Relaxed structures from a DFT study of one triplet O2 molecule in amorphous Si4O5N2

They can include metastable forms, forms that only their symmetry keeps from distorting, and reference structures, such as a clean host or a free molecule. Many lattices were held, and may come from another functional. Learned potentials proposed many of the starting structures, and made any amorphous part.

A cell of the film with one added O2 (20 N, 52 O and 40 Si atoms, net moment 2 μB), relaxed in r2SCAN+rVV10:
112
Lattice="11.5754 -0.0399 0.2041 -0.0436 11.2367 -0.0769 0.205 -0.0752 11.602" pbc="T T T"
N 1.147 5.136 0.272
O 4.812 6.021 0.338
Si 11.484 6.282 0.256
O 3.187 8.762 0.271
O 0.662 7.751 0.38
O 8.955 7.993 0.437
O 8.938 1.24 0.519
Si 10.397 0.539 0.688
O 6.298 0.981 0.996
O 7.843 3.975 1.153
Si 1.974 8.296 1.223
O 6.076 8.759 1.37
N 10.3 5.967 1.533
Si 2.424 0.087 1.765
Si 4.16 6.007 1.83
Si 1.828 5.39 1.899
Si 9.467 7.475 1.887
O 11.113 3.136 2.014
O 6.92 4.087 1.952
N 2.662 6.895 1.955
N 1.492 9.803 1.998
O 3.961 11.073 2.03
N 3.269 4.469 2.171
N 10.982 0.368 2.307
Si 5.311 0.805 2.281
N 1.914 1.645 2.439
O 10.496 8.679 2.408
Si 10.709 4.641 2.602
Si 0.185 1.886 2.666
O 4.66 2.227 2.723
Si 6.428 7.846 2.664
Si 11.448 9.978 2.73
O 5.352 6.613 2.756
N 8.099 7.315 2.897
Si 3.185 2.884 2.952
N 0.617 5.291 3.104
O 6.195 0.11 3.424
O 9.65 4.296 3.811
N 6.507 8.734 4.155
O 11.553 10.089 4.346
N 11.424 2.338 4.508
Si 8.05 8.009 4.487
N 2.743 3.073 4.606
O 9.097 9.215 4.622
Si 6.237 10.344 4.608
Si 0.552 5.829 4.732
O 8.666 1.973 4.798
Si 9.863 3.073 4.881
Si 1.125 2.997 5.263
O 10.63 6.483 5.289
Si 10.326 9.939 5.36
N 1.36 7.118 5.513
O 4.95 10.427 5.58
O 7.383 11.011 5.556
O 0.702 4.519 5.671
O 8.105 6.978 5.724
O 9.987 0.12 6.039
Si 8.545 0.852 5.994
O 4.558 1.702 6.112
Si 3.316 2.714 6.201
O 9.832 3.559 6.439
Si 11.338 7.486 6.389
O 10.716 8.949 6.55
N 1.697 2.279 6.72
Si 4.817 0.288 6.83
Si 1.881 7.206 7.147
O 2.605 8.633 7.201
O 3.797 3.851 7.255
Si 7.994 6.653 7.298
N 8.423 1.544 7.551
O 7.191 5.272 7.553
O 3.455 11.078 7.55
O 2.811 6.104 7.789
N 0.275 7.242 7.806
O 6.012 0.397 7.919
Si 9.558 2.815 7.878
O 7.113 7.861 7.888
O 9.391 6.568 8.117
Si 3.434 9.586 8.145
Si 1.03 2.436 8.296
O 4.959 9.083 8.326
O 10.977 2.315 8.449
O 6.323 2.939 8.448
Si 2.996 4.643 8.42
Si 7.025 1.476 8.542
Si 7.217 4.239 8.805
Si 5.893 7.93 8.918
O 8.784 3.77 8.957
N 1.547 3.91 9.037
Si 10.554 7.187 9.109
O 1.628 1.22 9.223
O 5.022 6.608 9.179
O 2.794 9.639 9.602
O 9.87 8.579 9.667
N 3.676 4.656 10.009
O 7.374 1.241 10.107
O 6.568 4.838 10.163
Si 5.084 5.507 10.387
O 10.992 6.282 10.4
O 6.526 8.101 10.397
Si 2.179 4.096 10.677
Si 1.706 1.256 10.841
Si 3.523 10.021 10.981
O 5.147 10.229 10.998
Si 9.336 9.21 11.076
O 2.374 2.646 11.344
N 7.874 10.139 11.26
Si 7.725 0.599 11.549
O 11.719 1.286 11.484
Si 6.407 9.286 11.466
N 2.641 0.084 11.636
O 10.507 10.203 11.592

A cell of the film with one added O2 (20 N, 52 O and 40 Si atoms, net moment 2 μB), relaxed in r2SCAN+rVV10:
112
Lattice="11.5754 -0.0399 0.2041 -0.0436 11.2367 -0.0769 0.205 -0.0752 11.602" pbc="T T T"
N 1.151 5.133 0.269
O 4.815 6.015 0.331
Si 11.486 6.276 0.251
O 3.188 8.759 0.264
O 0.663 7.746 0.377
O 8.959 7.993 0.432
O 8.939 1.245 0.516
Si 10.399 0.54 0.684
O 6.3 0.977 0.987
Si 1.977 8.293 1.217
O 6.082 8.764 1.364
N 10.298 5.959 1.524
Si 2.428 0.085 1.759
Si 4.163 6.006 1.822
Si 1.832 5.389 1.895
N 2.666 6.894 1.95
Si 9.471 7.471 1.881
O 11.121 3.133 2.009
N 1.496 9.8 1.993
O 3.965 11.073 2.025
N 3.273 4.469 2.169
N 10.986 0.366 2.301
Si 5.316 0.804 2.274
N 1.92 1.642 2.434
O 10.501 8.674 2.403
Si 10.714 4.637 2.596
Si 0.192 1.883 2.661
O 4.671 2.231 2.712
O 5.362 6.61 2.74
Si 6.435 7.846 2.655
Si 11.451 9.975 2.724
Si 3.192 2.883 2.948
N 8.103 7.314 2.891
N 0.62 5.291 3.098
O 6.198 0.109 3.418
O 9.657 4.289 3.804
N 6.509 8.731 4.148
O 11.557 10.084 4.34
O 6.684 4.298 4.436
N 11.43 2.333 4.503
Si 8.052 8.006 4.481
N 2.747 3.066 4.601
O 9.101 9.21 4.617
Si 6.24 10.341 4.602
Si 0.555 5.823 4.728
O 8.677 1.961 4.789
Si 9.869 3.067 4.873
O 5.595 4.511 4.953
Si 1.13 2.99 5.259
O 10.632 6.476 5.287
Si 10.331 9.932 5.355
N 1.363 7.113 5.508
O 7.387 11.005 5.55
O 4.954 10.423 5.575
O 0.707 4.513 5.665
O 8.105 6.974 5.718
O 9.993 0.112 6.038
Si 8.552 0.845 5.988
O 4.565 1.697 6.106
Si 3.323 2.711 6.196
O 9.834 3.555 6.431
Si 11.342 7.479 6.386
O 10.72 8.942 6.545
N 1.703 2.274 6.716
Si 4.822 0.284 6.824
Si 1.887 7.201 7.141
O 2.613 8.627 7.194
O 3.799 3.838 7.262
Si 8 6.653 7.294
N 8.428 1.54 7.543
O 3.46 11.074 7.545
O 7.197 5.272 7.551
O 2.816 6.097 7.781
N 0.282 7.239 7.802
O 6.017 0.392 7.914
Si 9.562 2.811 7.869
O 7.119 7.861 7.885
O 9.398 6.568 8.111
Si 3.438 9.581 8.139
Si 1.034 2.432 8.29
O 4.962 9.077 8.324
O 10.982 2.311 8.44
O 6.329 2.936 8.434
Si 2.998 4.638 8.418
Si 7.029 1.473 8.534
Si 7.222 4.234 8.799
O 8.789 3.766 8.948
Si 5.897 7.924 8.914
N 1.548 3.907 9.035
Si 10.56 7.186 9.105
O 1.631 1.216 9.218
O 5.031 6.599 9.172
O 2.795 9.636 9.595
O 9.877 8.578 9.663
N 3.678 4.653 10.006
O 7.38 1.241 10.099
O 6.573 4.827 10.161
Si 5.089 5.499 10.382
O 10.996 6.278 10.395
O 6.528 8.098 10.393
Si 2.181 4.093 10.674
Si 1.708 1.253 10.836
Si 3.525 10.018 10.973
O 5.148 10.227 10.991
Si 9.339 9.21 11.07
O 2.377 2.642 11.34
N 7.878 10.139 11.25
Si 7.729 0.599 11.541
O 11.72 1.286 11.478
Si 6.41 9.286 11.459
N 2.642 0.081 11.63
O 10.507 10.205 11.588

A cell of the film with one added O2 (20 N, 52 O and 40 Si atoms, net moment 2 μB), relaxed in r2SCAN+rVV10:
112
Lattice="11.5754 -0.0399 0.2041 -0.0436 11.2367 -0.0769 0.205 -0.0752 11.602" pbc="T T T"
N 1.152 5.136 0.281
O 4.807 6.015 0.333
Si 11.487 6.279 0.26
O 3.19 8.762 0.274
O 0.666 7.748 0.387
O 8.959 7.997 0.44
O 8.936 1.247 0.523
Si 10.396 0.543 0.692
O 6.298 0.981 0.995
Si 1.979 8.296 1.227
O 6.083 8.771 1.366
N 10.299 5.963 1.533
Si 2.428 0.088 1.77
Si 4.165 6.008 1.828
Si 1.833 5.393 1.908
Si 9.474 7.475 1.887
O 11.12 3.138 2.018
N 2.669 6.898 1.962
N 1.497 9.803 2.003
O 3.965 11.077 2.034
N 3.272 4.472 2.18
N 10.985 0.369 2.309
Si 5.314 0.81 2.282
N 1.918 1.645 2.444
O 10.504 8.678 2.41
Si 10.713 4.641 2.606
Si 0.19 1.886 2.669
O 4.668 2.235 2.721
O 5.377 6.611 2.729
Si 6.442 7.853 2.653
Si 11.452 9.979 2.732
N 8.108 7.32 2.897
Si 3.189 2.885 2.958
N 0.619 5.295 3.11
O 6.197 0.12 3.428
O 9.652 4.293 3.812
N 6.514 8.741 4.144
O 11.558 10.091 4.349
N 11.426 2.337 4.511
Si 8.054 8.014 4.485
N 2.744 3.065 4.613
O 9.102 9.219 4.621
Si 6.24 10.346 4.606
Si 0.553 5.828 4.739
O 8.667 1.972 4.799
Si 9.865 3.071 4.882
Si 1.125 2.993 5.269
O 4.368 5.84 5.251
O 10.629 6.48 5.293
Si 10.33 9.941 5.362
N 1.358 7.117 5.523
O 4.953 10.422 5.58
O 7.385 11.008 5.558
O 0.706 4.517 5.676
O 8.107 6.985 5.725
O 4.914 6.756 5.851
O 9.99 0.122 6.041
Si 8.547 0.851 5.995
O 4.558 1.697 6.117
Si 3.314 2.707 6.209
O 9.835 3.555 6.441
Si 11.334 7.485 6.393
O 10.715 8.95 6.552
N 1.693 2.274 6.727
Si 4.818 0.281 6.831
Si 1.87 7.2 7.161
O 2.599 8.624 7.212
O 3.79 3.837 7.274
Si 7.991 6.654 7.298
O 7.19 5.27 7.548
O 3.453 11.071 7.547
N 8.422 1.542 7.551
O 2.788 6.094 7.813
N 0.265 7.242 7.811
O 6.011 0.392 7.923
Si 9.558 2.811 7.878
O 7.111 7.86 7.89
O 9.384 6.565 8.124
Si 3.431 9.582 8.148
Si 1.026 2.428 8.303
O 4.955 9.077 8.328
O 6.322 2.937 8.442
Si 2.986 4.632 8.433
Si 7.023 1.474 8.542
O 10.974 2.306 8.453
Si 7.216 4.236 8.8
Si 5.888 7.923 8.917
O 8.783 3.768 8.954
N 1.539 3.9 9.052
Si 10.548 7.185 9.115
O 1.628 1.212 9.228
O 5.02 6.599 9.176
O 2.792 9.64 9.605
O 9.869 8.58 9.669
N 3.674 4.646 10.016
O 7.374 1.245 10.106
O 6.568 4.832 10.161
Si 5.082 5.498 10.385
O 10.993 6.282 10.405
O 6.519 8.101 10.396
Si 2.177 4.09 10.689
Si 1.705 1.253 10.846
Si 3.523 10.021 10.983
O 5.146 10.234 10.995
Si 9.336 9.213 11.077
N 7.875 10.143 11.253
O 2.374 2.64 11.354
Si 7.726 0.602 11.548
O 11.717 1.289 11.487
Si 6.408 9.291 11.46
N 2.64 0.082 11.641
O 10.505 10.208 11.594

A cell of the film with one added O2 (20 N, 52 O and 40 Si atoms, net moment 2 μB), relaxed in r2SCAN+rVV10:
112
Lattice="11.5754 -0.0399 0.2041 -0.0436 11.2367 -0.0769 0.205 -0.0752 11.602" pbc="T T T"
N 2.427 0.209 0.063
N 1.133 5.18 0.303
Si 11.463 6.314 0.286
O 3.162 8.8 0.278
O 4.808 6.058 0.368
O 0.64 7.786 0.402
O 8.911 8.015 0.492
O 8.93 1.266 0.55
Si 10.385 0.553 0.719
O 6.284 1.022 1.01
Si 1.957 8.331 1.239
O 6.043 8.792 1.399
N 10.278 5.991 1.561
Si 2.414 0.122 1.793
Si 1.814 5.43 1.927
Si 4.145 6.044 1.855
Si 9.445 7.496 1.931
O 11.113 3.164 2.037
N 2.649 6.935 1.976
N 1.481 9.836 2.022
O 3.952 11.111 2.058
N 3.254 4.509 2.198
N 10.975 0.395 2.338
Si 5.302 0.846 2.299
O 10.489 8.694 2.441
N 1.907 1.678 2.469
Si 10.701 4.667 2.623
Si 0.179 1.915 2.694
O 4.656 2.273 2.734
Si 6.402 7.881 2.693
O 5.337 6.638 2.788
Si 11.437 10 2.76
N 8.071 7.347 2.935
Si 3.178 2.922 2.975
N 0.604 5.326 3.131
O 6.191 0.157 3.441
O 9.634 4.316 3.819
N 6.471 8.777 4.182
O 11.539 10.098 4.379
N 11.42 2.372 4.537
Si 8.016 8.058 4.513
N 2.744 3.107 4.631
O 9.056 9.277 4.603
Si 6.218 10.393 4.629
O 8.664 1.999 4.815
Si 0.533 5.857 4.76
Si 9.854 3.105 4.897
Si 1.125 3.029 5.289
O 10.597 6.473 5.32
Si 10.291 9.958 5.369
N 1.314 7.159 5.548
O 4.927 10.5 5.595
O 7.365 11.051 5.583
O 0.706 4.551 5.699
O 8.087 7.039 5.757
Si 8.538 0.886 6.016
O 9.975 0.142 6.056
O 4.569 1.779 6.173
Si 3.318 2.783 6.234
O 9.812 3.611 6.447
Si 11.281 7.489 6.421
O 10.613 8.933 6.55
N 1.704 2.332 6.753
Si 4.814 0.347 6.861
Si 1.839 7.274 7.179
O 2.538 8.716 7.217
O 3.776 3.949 7.268
Si 7.967 6.694 7.326
N 8.421 1.594 7.566
O 7.157 5.314 7.575
O 3.451 11.137 7.579
O 2.79 6.2 7.844
N 0.234 7.286 7.839
O 6.015 0.427 7.946
Si 9.55 2.874 7.889
O 7.1 7.907 7.926
O 9.367 6.579 8.136
Si 3.404 9.64 8.16
Si 1.035 2.519 8.322
O 4.917 9.099 8.333
O 10.983 2.415 8.459
O 6.314 2.97 8.476
Si 2.987 4.728 8.451
Si 7.027 1.512 8.565
O 11.507 10.545 8.613
Si 7.199 4.278 8.826
O 10.394 11.002 8.834
Si 5.867 7.966 8.941
O 8.77 3.82 8.969
N 1.538 3.993 9.064
Si 10.517 7.194 9.146
O 5.022 6.628 9.197
O 1.65 1.32 9.257
O 2.77 9.7 9.62
O 9.803 8.552 9.729
N 3.669 4.702 10.041
O 7.385 1.27 10.125
O 6.564 4.867 10.195
Si 5.083 5.542 10.419
O 10.973 6.289 10.43
O 6.484 8.144 10.425
Si 2.168 4.15 10.706
Si 1.697 1.31 10.874
Si 3.503 10.068 11
O 5.125 10.275 11.022
Si 9.3 9.224 11.126
N 7.85 10.168 11.296
O 2.344 2.704 11.389
O 11.703 1.29 11.496
Si 6.377 9.324 11.498
Si 7.717 0.63 11.573
O 10.479 10.207 11.646

A cell of the film with one added O2 (20 N, 52 O and 40 Si atoms, net moment 2 μB), relaxed in r2SCAN+rVV10:
112
Lattice="11.5754 -0.0399 0.2041 -0.0436 11.2367 -0.0769 0.205 -0.0752 11.602" pbc="T T T"
N 1.192 5.095 0.221
Si 11.53 6.241 0.205
O 3.232 8.721 0.221
O 4.856 5.978 0.286
O 0.708 7.711 0.329
O 8.999 7.953 0.387
O 8.981 1.201 0.471
Si 10.441 0.499 0.638
O 6.342 0.939 0.945
O 7.892 4.006 1.049
Si 2.02 8.255 1.173
O 6.121 8.719 1.32
N 10.346 5.927 1.482
Si 2.468 0.046 1.714
O 6.954 3.999 1.836
Si 1.873 5.349 1.848
Si 4.205 5.965 1.778
Si 9.513 7.434 1.836
N 2.708 6.854 1.905
N 1.537 9.762 1.949
O 11.158 3.096 1.963
O 4.005 11.032 1.979
N 3.313 4.428 2.121
Si 5.355 0.764 2.231
N 11.026 0.328 2.256
N 1.958 1.604 2.388
O 10.542 8.638 2.357
Si 0.23 1.845 2.615
Si 10.754 4.6 2.55
Si 6.473 7.805 2.613
O 4.704 2.186 2.673
O 5.399 6.569 2.704
Si 11.493 9.938 2.68
N 8.144 7.275 2.846
Si 3.229 2.843 2.901
N 0.662 5.249 3.053
O 6.238 0.07 3.374
O 9.693 4.253 3.757
N 6.55 8.693 4.104
O 11.598 10.049 4.296
Si 8.094 7.97 4.435
N 11.468 2.297 4.457
N 2.787 3.031 4.555
O 9.141 9.177 4.568
Si 6.281 10.302 4.558
O 8.71 1.931 4.746
Si 0.596 5.787 4.681
Si 9.907 3.032 4.828
Si 1.168 2.955 5.213
O 10.673 6.44 5.238
Si 10.369 9.898 5.309
N 1.403 7.078 5.462
O 4.994 10.385 5.531
O 7.427 10.969 5.506
O 0.748 4.478 5.621
O 8.152 6.942 5.675
Si 8.589 0.811 5.943
O 10.031 0.079 5.99
O 4.602 1.66 6.061
Si 3.36 2.672 6.15
Si 11.381 7.444 6.337
O 9.875 3.518 6.387
O 10.756 8.906 6.498
N 1.74 2.237 6.669
Si 4.861 0.247 6.78
Si 1.924 7.165 7.096
O 3.841 3.808 7.205
Si 8.039 6.613 7.248
O 2.651 8.591 7.151
N 8.466 1.504 7.499
O 7.235 5.232 7.498
O 3.498 11.037 7.499
O 2.853 6.061 7.736
Si 9.601 2.775 7.825
N 0.319 7.202 7.754
O 7.157 7.82 7.839
O 6.055 0.356 7.87
O 9.434 6.526 8.068
Si 3.479 9.545 8.094
Si 1.073 2.394 8.245
O 5.004 9.044 8.276
O 11.02 2.274 8.397
O 6.367 2.898 8.396
Si 3.039 4.601 8.368
Si 7.068 1.436 8.492
Si 7.26 4.199 8.751
O 8.827 3.73 8.904
Si 5.936 7.89 8.868
N 1.591 3.869 8.986
O 5.062 6.57 9.129
Si 10.598 7.147 9.059
O 1.67 1.178 9.172
O 9.915 8.539 9.617
O 2.838 9.597 9.551
N 3.719 4.615 9.957
O 7.419 1.202 10.056
O 6.61 4.8 10.108
Si 5.126 5.467 10.335
O 11.038 6.241 10.349
O 6.569 8.06 10.347
Si 2.223 4.055 10.626
Si 1.749 1.215 10.79
Si 3.568 9.98 10.93
O 5.191 10.189 10.947
Si 9.38 9.17 11.025
N 7.918 10.099 11.208
O 2.417 2.604 11.293
O 11.762 1.246 11.434
Si 6.451 9.245 11.416
Si 7.769 0.558 11.498
O 10.55 10.164 11.542
N 2.684 0.043 11.585

A cell of the film with one added O2 (20 N, 52 O and 40 Si atoms, net moment 2 μB), relaxed in r2SCAN+rVV10:
112
Lattice="11.6314 -0.2561 0.1706 -0.2457 10.8403 -0.216 0.1691 -0.2202 11.2723" pbc="T T T"
Si 8.271 3.299 0.133
O 3.532 6.256 0.174
O 6.775 9.879 0.197
N 11.211 9.048 0.431
N 8.315 8.069 0.64
O 5.246 1.021 0.846
O 2.017 8.16 0.849
O 7.938 4.712 0.898
O 10.846 0.735 0.989
O 5.424 4.897 1.019
N 2.616 1.903 1.252
O 8.947 2.373 1.285
Si 9.827 8.459 1.313
Si 3.001 7.046 1.492
Si 0.607 8.653 1.487
Si 7.583 9.437 1.572
O 0.083 3.091 1.831
Si 4.083 1.366 1.929
Si 6.749 4.989 1.939
Si 10.364 1.895 1.971
N 10.847 7.406 2.208
N 9.075 9.699 2.345
Si 1.536 2.606 2.43
O 4.267 7.545 2.408
O 2.051 6.287 2.538
O 6.679 6.448 2.635
O 6.438 9.667 2.678
O 4.531 2.618 2.842
N 1.051 9.547 2.839
O 3.755 0.114 2.95
O 6.801 3.88 3.107
O 2.027 3.882 3.317
Si 5.339 6.902 3.446
N 1.393 1.366 3.6
N 10.165 1.37 3.58
Si 2.325 -0.084 3.705
O 6.606 1.352 3.651
O 11.43 5.16 3.685
Si 1.425 5.323 3.665
Si 10.66 6.599 3.696
Si 5.843 2.758 3.753
Si 9.6 -0.237 3.985
Si 6.714 -0.166 4.156
O 4.676 5.602 4.207
O 9.115 6.361 4.18
Si 0.324 9.399 4.414
Si 11.544 1.111 4.628
O 5.894 7.862 4.613
N 10.733 10.316 4.765
N 7.955 10.553 4.779
N 11.509 7.542 4.886
O 5.225 10.311 4.891
N 1.798 10.104 5.124
O 1.699 5.853 5.203
N 5.414 3.196 5.356
Si 5.378 4.935 5.527
O 6.868 5.553 5.537
Si 8.447 5.807 5.563
O 0.118 2.324 5.736
Si 5.274 8.889 5.673
O 9.11 4.368 5.871
Si 0.754 6.973 5.937
O 3.784 8.453 5.987
O 9.087 1.872 6.389
Si 8.193 0.547 6.503
Si 2.491 9.297 6.473
O 6.725 1.184 6.703
Si 5.416 2.123 6.712
O 8.766 6.823 6.788
O 1.475 8.093 6.843
O 4.616 5.368 6.889
O 6.127 9.016 7.019
O 4.233 1.054 7.054
Si 9.064 3.329 7.091
O 11.293 6.101 7.115
Si 11.541 1.997 7.51
N 8.306 10.467 7.704
O 11.137 0.431 7.831
Si 10.036 6.901 7.797
O 2.893 10.004 7.906
N 10.482 3.272 7.989
O 10.296 8.504 8.01
O 1.306 2.662 8.062
N 5.345 3.084 8.088
O 7.879 3.741 8.148
Si 9.922 10.104 8.245
Si 4.509 4.57 8.305
Si 6.846 9.717 8.292
Si 4.232 0.303 8.533
O 2.959 4.602 8.724
O 3.725 7.491 8.999
O 9.813 5.873 9.072
N 5.875 -0.078 9.207
Si 6.595 3.534 9.151
Si 1.643 3.796 9.185
O 7.385 8.472 9.212
Si 10.487 4.376 9.309
O 2.549 7.527 9.338
O 0.426 4.817 9.506
N 5.608 4.943 9.589
O 10.147 10.293 9.835
N 3.954 1.232 9.968
O 9.623 3.578 10.427
O 1.393 0.341 10.49
Si 5.672 1.101 10.526
N 6.983 2.442 10.475
O 1.888 2.982 10.537
Si 2.494 1.515 10.844
Si 7.239 8.161 10.782
Si 11.331 10.351 10.949
Si 5.247 5.699 11.066
O 6.061 7.105 11.079

A cell of the film with one added O2 (20 N, 52 O and 40 Si atoms, net moment 2 μB), relaxed in r2SCAN+rVV10:
112
Lattice="11.6314 -0.2561 0.1706 -0.2457 10.8403 -0.216 0.1691 -0.2202 11.2723" pbc="T T T"
Si 8.26 3.287 0.115
O 3.537 6.311 0.155
O 6.777 9.875 0.182
N 11.225 9.074 0.457
N 8.334 8.08 0.642
O 0.464 5.534 0.663
O 5.248 1.014 0.849
O 10.877 5.213 0.806
O 7.924 4.711 0.857
O 2.018 8.18 0.872
O 10.816 0.755 0.952
O 5.412 4.916 1.019
N 2.617 1.907 1.249
O 8.939 2.392 1.291
Si 9.834 8.495 1.335
Si 3.033 7.085 1.501
Si 0.622 8.698 1.523
Si 7.578 9.446 1.562
O 0.085 3.064 1.848
Si 4.086 1.373 1.93
Si 6.753 4.988 1.921
Si 10.354 1.892 1.967
N 10.852 7.498 2.284
N 9.06 9.732 2.336
Si 1.545 2.608 2.438
O 4.33 7.577 2.38
O 2.148 6.347 2.622
O 6.71 6.441 2.631
O 6.428 9.667 2.665
O 4.538 2.636 2.826
N 1.093 9.562 2.881
O 3.771 0.139 2.977
O 6.812 3.873 3.087
O 2.033 3.907 3.293
Si 5.371 6.91 3.434
O 6.601 1.347 3.649
N 1.412 1.377 3.62
N 10.164 1.367 3.575
Si 5.848 2.759 3.742
O 11.469 5.208 3.679
Si 1.462 5.351 3.683
Si 10.683 6.637 3.738
Si 2.352 -0.067 3.752
Si 9.595 -0.235 3.988
Si 6.706 -0.174 4.148
O 4.69 5.613 4.191
O 9.137 6.376 4.198
Si 0.345 9.408 4.446
Si 11.544 1.11 4.615
O 5.924 7.86 4.612
N -0.093 7.811 4.766
N 10.736 10.316 4.757
N 7.946 10.538 4.773
O 5.222 10.3 4.889
O 1.71 5.835 5.24
N 1.81 10.109 5.176
N 5.412 3.192 5.346
Si 5.381 4.934 5.514
O 6.875 5.542 5.519
Si 8.451 5.802 5.561
O 0.106 2.325 5.72
Si 5.283 8.878 5.67
O 9.113 4.36 5.856
Si 0.774 6.96 5.977
O 3.795 8.427 5.976
O 9.066 1.861 6.347
Si 8.181 0.535 6.493
Si 2.513 9.266 6.506
O 6.713 1.171 6.701
Si 5.404 2.112 6.704
O 8.753 6.807 6.797
O 4.627 5.373 6.878
O 1.508 8.059 6.901
O 6.124 9.013 7.023
O 4.227 1.037 7.061
Si 9.049 3.308 7.064
O 11.286 6.086 7.124
Si 11.537 1.975 7.491
N 8.308 10.464 7.695
O 11.138 0.408 7.807
Si 10.026 6.883 7.8
O 2.945 9.949 7.94
O 1.311 2.626 8.034
N 10.463 3.236 7.96
O 10.291 8.486 8.003
N 5.333 3.078 8.076
O 7.864 3.723 8.123
Si 9.923 10.088 8.231
Si 4.504 4.565 8.288
Si 6.854 9.714 8.292
Si 4.248 0.286 8.543
O 2.951 4.606 8.686
Si 6.585 3.526 9.138
Si 1.646 3.776 9.137
O 9.793 5.844 9.066
N 5.887 -0.083 9.214
O 7.411 8.471 9.204
Si 10.467 4.341 9.27
O 0.416 4.788 9.401
N 5.593 4.938 9.581
O 10.159 10.273 9.819
N 3.96 1.225 9.97
O 9.597 3.522 10.373
O 1.392 0.353 10.485
Si 5.674 1.095 10.529
N 6.968 2.436 10.467
O 1.896 2.988 10.507
Si 2.498 1.523 10.839
Si 7.264 8.158 10.774
Si 11.333 10.358 10.941
Si 5.246 5.709 11.056
O 6.088 7.097 11.053

A cell of the film with one added O2 (20 N, 52 O and 40 Si atoms, net moment 2 μB), relaxed in r2SCAN+rVV10:
112
Lattice="11.6314 -0.2561 0.1706 -0.2457 10.8403 -0.216 0.1691 -0.2202 11.2723" pbc="T T T"
O 3.517 6.288 0.121
Si 8.238 3.271 0.155
O 6.771 9.829 0.215
N 11.207 9.042 0.47
N 8.317 8.026 0.663
O 5.245 0.99 0.903
O 7.879 4.697 0.881
O 2.014 8.174 0.857
O 10.766 0.714 0.986
O 5.364 4.882 1.047
N 2.613 1.867 1.286
O 8.906 2.372 1.332
Si 9.824 8.433 1.337
Si 2.987 7.034 1.467
Si 0.604 8.638 1.517
Si 7.571 9.388 1.593
O 0.056 3.047 1.831
Si 6.708 4.96 1.946
Si 4.075 1.337 1.98
Si 10.325 1.869 1.991
N 10.846 7.384 2.23
Si 1.507 2.568 2.437
O 4.24 7.489 2.424
N 9.059 9.662 2.368
O 2.021 6.237 2.471
O 6.652 6.413 2.653
O 6.424 9.617 2.697
O 4.521 2.578 2.913
N 1.049 9.504 2.889
O 3.736 0.088 3.002
O 6.793 3.84 3.102
O 1.995 3.857 3.305
Si 5.311 6.854 3.47
N 1.346 1.324 3.601
N 10.134 1.338 3.6
Si 1.413 5.31 3.637
Si 2.304 -0.114 3.749
O 6.617 1.304 3.656
O 11.417 5.139 3.693
Si 10.649 6.578 3.716
Si 5.865 2.714 3.783
Si 9.581 -0.274 4.004
Si 6.707 -0.212 4.172
O 4.672 5.542 4.237
O 9.107 6.321 4.19
Si 0.304 9.372 4.457
Si 11.509 1.081 4.648
O 5.859 7.824 4.631
N 10.71 10.287 4.787
N 7.943 10.502 4.801
N 11.475 7.521 4.924
O 5.221 10.28 4.914
O 1.711 5.882 5.156
N 1.773 10.082 5.179
N 5.499 3.148 5.402
O 6.875 5.539 5.538
O 2.757 2.391 5.619
Si 5.401 4.89 5.556
Si 8.453 5.767 5.576
Si 5.259 8.858 5.697
O 0.079 2.281 5.768
O 9.096 4.319 5.891
Si 0.75 6.944 5.947
O 2.671 3.548 6.007
O 3.769 8.427 6.012
O 9.081 1.822 6.41
Si 8.2 0.488 6.528
Si 2.477 9.257 6.524
O 6.74 1.121 6.764
Si 5.434 2.056 6.753
O 8.779 6.777 6.802
O 4.656 5.342 6.921
O 1.468 8.043 6.883
O 6.113 8.976 7.045
O 4.286 0.944 7.109
Si 9.041 3.28 7.113
O 11.303 6.036 7.123
Si 11.51 1.944 7.547
N 8.313 10.401 7.72
O 11.13 0.37 7.847
Si 10.049 6.843 7.809
N 10.454 3.222 8.02
O 10.314 8.444 8.026
O 2.897 9.922 7.974
O 1.26 2.595 8.136
N 5.309 3.027 8.118
O 7.847 3.686 8.163
Si 4.488 4.523 8.318
Si 6.853 9.663 8.317
Si 9.924 10.038 8.261
Si 4.25 0.215 8.592
O 2.93 4.585 8.708
O 9.812 5.824 9.086
Si 6.566 3.482 9.174
Si 1.636 3.761 9.214
O 7.404 8.416 9.228
N 5.888 -0.148 9.266
Si 10.471 4.325 9.338
O 0.406 4.76 9.548
N 5.583 4.895 9.607
O 10.141 10.234 9.849
N 3.961 1.158 10.014
O 1.364 0.348 10.526
N 6.961 2.397 10.502
O 9.601 3.536 10.456
Si 5.673 1.041 10.576
O 1.957 2.975 10.567
Si 7.25 8.114 10.798
Si 2.504 1.486 10.876
Si 11.309 10.334 10.974
Si 5.229 5.672 11.07
O 6.071 7.059 11.083
